Relaxed structures from a DFT study of Ruddlesden-Popper Sr3Ti2O7 with 2 Hf for Ti in 2 formula units; lowest arrangement found, stress-free

They can include metastable forms, forms that only their symmetry keeps from distorting, and reference structures, such as a clean host or a free molecule. Many lattices were held, and may come from another functional. Learned potentials proposed many of the starting structures, and made any amorphous part.

A crystal, started in the Ruddlesden–Popper n = 2 structure (HfSr3TiO7), loosely relaxed in PBEsol with the lattice free:
{"group": "P-1", "cell": {"a": 5.624, "b": 5.678, "c": 10.584, "alpha": 105.5, "beta": 90.11, "gamma": 90.06}, "sites": [["Hf", "2i", 0.2499, 0.349, 0.1949], ["O", "2i", 0.0027, 0.922, 0.8246], ["O", "2i", 0.0092, 0.3897, 0.7886], ["O", "2i", 0.2437, 0.0133, 0.6118], ["O", "2i", 0.2486, 0.4015, 0.3964], ["O", "2i", 0.2558, 0.297, 0.9942], ["O", "2i", 0.4889, 0.9129, 0.8219], ["O", "2i", 0.4985, 0.3797, 0.7848], ["Sr", "2i", 0.2457, 0.9469, 0.3726], ["Sr", "2i", 0.2498, 0.5759, 0.6296], ["Sr", "2i", 0.2508, 0.7518, 0.0013], ["Ti", "2i", 0.2509, 0.1512, 0.7997]]}

A crystal, started in the Ruddlesden–Popper n = 2 structure (HfSr3TiO7), relaxed in PBEsol with the lattice free:
{"group": "Cc", "cell": {"a": 20.615, "b": 5.631, "c": 5.621, "beta": 90.33}, "sites": [["Hf", "4a", 0.1617, 0.2497, 0.5092], ["O", "4a", 0.0605, 0.281, 0.5005], ["O", "4a", 0.1575, 0.0586, 0.818], ["O", "4a", 0.1695, 0.4415, 0.2008], ["O", "4a", 0.2632, 0.2186, 0.5209], ["O", "4a", 0.3514, 0.499, 0.2665], ["O", "4a", 0.3617, 0.0068, 0.2599], ["O", "4a", 0.4504, 0.2785, 0.5238], ["Sr", "4a", 0.0679, 0.2598, 0.0194], ["Sr", "4a", 0.2647, 0.2468, 0.9949], ["Sr", "4a", 0.4411, 0.2584, 0.9986], ["Ti", "4a", 0.3577, 0.2493, 0.4915]]}

A crystal, started in the Ruddlesden–Popper n = 2 structure (HfSr3TiO7), relaxed in r2SCAN+rVV10 with the lattice free:
{"group": "Cc", "cell": {"a": 20.775, "b": 5.608, "c": 5.609, "beta": 90.17}, "sites": [["Hf", "4a", 0.3546, 0.2499, 0.4911], ["O", "4a", 0.0663, 0.2614, 0.4831], ["O", "4a", 0.1582, 0.0053, 0.741], ["O", "4a", 0.1624, 0.499, 0.2345], ["O", "4a", 0.2535, 0.2367, 0.4847], ["O", "4a", 0.3504, 0.4399, 0.8009], ["O", "4a", 0.3555, 0.06, 0.1809], ["O", "4a", 0.4558, 0.2629, 0.4937], ["Sr", "4a", 0.0752, 0.2529, 0.9971], ["Sr", "4a", 0.2518, 0.2487, 0.9986], ["Sr", "4a", 0.4487, 0.2539, 0.9873], ["Ti", "4a", 0.1591, 0.2498, 0.503]]}

A crystal, started in the Ruddlesden–Popper n = 2 structure (HfSr3TiO7), relaxed in LDA with the lattice free:
{"group": "Cc", "cell": {"a": 20.501, "b": 5.563, "c": 5.549, "beta": 90.29}, "sites": [["Hf", "4a", 0.1617, 0.2497, 0.5092], ["O", "4a", 0.0603, 0.2769, 0.502], ["O", "4a", 0.1586, 0.0632, 0.8227], ["O", "4a", 0.1689, 0.4372, 0.1963], ["O", "4a", 0.2632, 0.2221, 0.5182], ["O", "4a", 0.352, 0.4993, 0.7642], ["O", "4a", 0.361, 0.0056, 0.2577], ["O", "4a", 0.4505, 0.2755, 0.5202], ["Sr", "4a", 0.0675, 0.2586, 0.0179], ["Sr", "4a", 0.2651, 0.2468, 0.9976], ["Sr", "4a", 0.4411, 0.2573, 0.0016], ["Ti", "4a", 0.3576, 0.2495, 0.4964]]}
